Relaxed surfaces of LiNa3Mo6Se8 (R-3)

Miller indices refer to the conventional cell with roughly a = 10.6 Å, c = 11.7 Å. A slab's termination, or an adsorbate's site, needn't be the most stable one. Unless it was free, the lattice is the bulk crystal's, which may come from another functional.

A (10-11) slab (4 Li, 24 Mo, 12 Na and 32 Se atoms), relaxed in r2SCAN with the first 26 atoms held:
72
Lattice="7.2383 0 0 1.3825 14.4105 0 0 0 29.15" pbc="T T F"
Se 1.207 2.205 11.905
Se 1.898 9.41 11.905
Se 7.474 5.806 12.359
Se 8.166 13.012 12.359
Mo 2.408 4.35 12.747
Mo 3.099 11.555 12.747
Se 4.58 2.925 13.014
Se 5.271 10.131 13.014
Se 3.729 6.396 13.614
Se 4.42 13.601 13.614
Na 2.237 1.521 14.575
Li 5.856 1.521 14.575
Na 6.201 5.124 14.575
Na 2.928 8.727 14.575
Li 6.547 8.727 14.575
Na 6.893 12.329 14.575
Se 1.436 3.852 15.536
Se 2.127 11.058 15.536
Se 7.131 0.118 16.136
Se 7.823 7.323 16.136
Mo 2.757 5.898 16.403
Mo 3.448 13.103 16.403
Se 4.929 4.442 16.791
Se 5.62 11.647 16.791
Se 3.266 0.838 17.245
Se 3.958 8.044 17.245
Na 7.975 11.751 7.394
Na 2.78 0.758 7.69
Se 2.126 3.255 8.346
Se 2.903 10.23 8.382
Li 6.466 8.116 8.567
Se 1.994 13.734 8.916
Se 1.221 6.64 9.03
Mo 3.376 5.24 9.303
Mo 4.124 12.293 9.31
Se 5.578 3.879 9.436
Se 6.337 10.846 9.493
Se 3.999 0.029 10.114
Se 4.632 7.353 10.089
Na 6.366 1.341 10.418
Mo 1.156 4.437 10.403
Mo 1.894 11.566 10.408
Mo 3.373 3.021 10.662
Mo 4.065 10.12 10.705
Mo 2.455 6.586 11.323
Mo 3.186 13.738 11.278
Na 6.774 8.33 11.389
Mo 4.674 5.129 11.558
Mo 5.392 12.278 11.57
Mo 0.491 5.117 17.587
Mo 8.383 12.368 17.567
Mo 2.689 3.668 17.829
Na 5.656 1.904 17.851
Mo 3.365 10.922 17.872
Mo 1.072 0.11 18.449
Mo 1.799 7.256 18.472
Mo 3.997 5.824 18.727
Na 6.016 9.037 18.675
Mo 4.647 13.08 18.762
Se 1.186 10.172 19.03
Se 0.538 2.932 19.077
Se 7.429 13.721 19.637
Se 6.817 6.444 19.667
Mo 1.779 5.02 19.838
Mo 2.405 12.335 19.83
Se 3.924 3.597 20.152
Se 4.553 10.96 20.223
Li 4.296 1.073 20.399
Se 3.021 7.024 20.845
Se 3.56 14.379 20.785
Na 2.432 9.587 21.502
Na 5.255 5.451 21.747

A (10-11) slab (2 Li, 12 Mo, 6 Na and 16 Se atoms), relaxed in r2SCAN with the first 13 atoms held:
36
Lattice="7.2383 0 0 -0.6912 7.2053 0 0 0 28.1888" pbc="T T F"
Mo 1.717 4.165 11.569
Se 4.929 0.991 11.905
Se 0.745 6.886 12.359
Mo 2.678 1.981 12.747
Se 3.889 4.28 13.014
Se 0.516 3.101 13.614
Na 5.51 2.081 14.575
Na 1.545 5.684 14.575
Li 5.165 5.684 14.575
Se 3.266 1.061 15.536
Se 6.44 7.088 16.136
Mo 1.104 2.181 16.403
Se 2.346 4.482 16.791
Na 6.369 2.796 7.421
Na 1.167 5.782 7.551
Se 3.852 1.877 8.273
Se 0.531 0.65 8.937
Mo 1.748 2.942 9.265
Li 5.327 0.292 9.356
Se 3.039 5.282 9.549
Se 6.761 3.947 10.09
Mo 2.72 0.766 10.4
Mo 3.962 3.074 10.673
Mo 0.476 1.857 11.303
Na 5.566 5.863 11.473
Se 6.091 3.197 17.264
Mo 1.397 7.176 17.569
Mo 3.301 2.331 17.871
Mo 7.065 1.048 18.454
Mo 1.02 3.383 18.769
Se 4.254 0.239 19.035
Na 5.006 5.072 19.08
Se 0.264 6.123 19.656
Mo 2.03 1.23 19.882
Se 3.133 3.444 20.226
Se -0.141 2.224 20.726

A (12-32) slab (4 Li, 24 Mo, 12 Na and 32 Se atoms), relaxed in r2SCAN with the first 35 atoms held:
72
Lattice="9.7355 0 0 -1.0279 12.8892 0 0 0 29.1477" pbc="T T F"
Se 5.737 9.304 11.685
Na 1.406 6.21 11.877
Na 6.274 6.21 11.877
Se 6.811 3.115 12.069
Se 8.878 7.554 12.134
Se 1.757 1.689 12.234
Mo 4.295 2.427 12.208
Se 5.076 0.021 12.804
Mo -0.631 12.02 12.994
Mo 6.568 11.322 13.119
Li 8.708 3.983 13.366
Na 3.326 10.428 13.366
Mo 0.084 9.533 13.613
Mo 7.283 8.835 13.737
Se 2.604 7.945 13.928
Mo 3.385 5.539 14.524
Se 5.923 6.277 14.498
Se 8.537 0.412 14.598
Se 0.869 4.851 14.663
Na 1.406 1.756 14.855
Na 6.274 1.756 14.855
Se 0.915 11.551 15.046
Se 4.01 3.101 15.112
Se 5.597 10.125 15.212
Mo 8.135 10.863 15.186
Se 8.916 8.457 15.782
Mo 4.237 7.567 15.972
Mo 1.7 6.869 16.097
Na 8.194 5.974 16.344
Li 2.812 12.419 16.344
Mo 4.952 5.08 16.591
Mo 2.415 4.382 16.715
Se 7.472 3.492 16.906
Mo 8.252 1.086 17.502
Se 1.055 1.824 17.476
Se 3.732 3.923 8.02
Se 6.91 2.192 8.439
Mo 4.39 1.524 8.624
Li 6.433 12.581 8.565
Se 1.927 0.835 8.722
Se 4.078 11.991 9.113
Mo 5.273 3.473 10.005
Na 9.299 2.128 10.094
Mo 2.808 2.804 10.117
Li 3.494 10.078 10.462
Mo 6.006 1.05 10.654
Mo 3.434 0.34 10.766
Se 7.494 12.432 10.947
Se 1.018 10.667 11.373
Se 3.675 4.857 11.544
Mo 8.218 10.01 11.6
Se 2.641 8.845 17.598
Se 5.694 0.408 17.702
Se 5.799 7.124 18.014
Na 5.327 10.095 18.018
Mo 3.295 6.396 18.083
Se 7.924 11.518 18.101
Se 0.767 5.733 18.309
Na -0.013 9.36 18.32
Se 4.018 3.968 18.751
Mo 9.138 3.126 18.952
Mo 6.582 2.438 19.116
Mo 0.049 0.645 19.548
Na 3.355 1.383 19.679
Mo 6.289 12.879 19.688
Na 5.344 5.788 20.511
Se 7.599 4.353 20.658
Se 0.969 2.56 21.012
Mo 8.209 1.901 21.098
Na 0.503 5.294 21.113
Se 5.732 1.244 21.28
Se 7.854 12.366 21.638
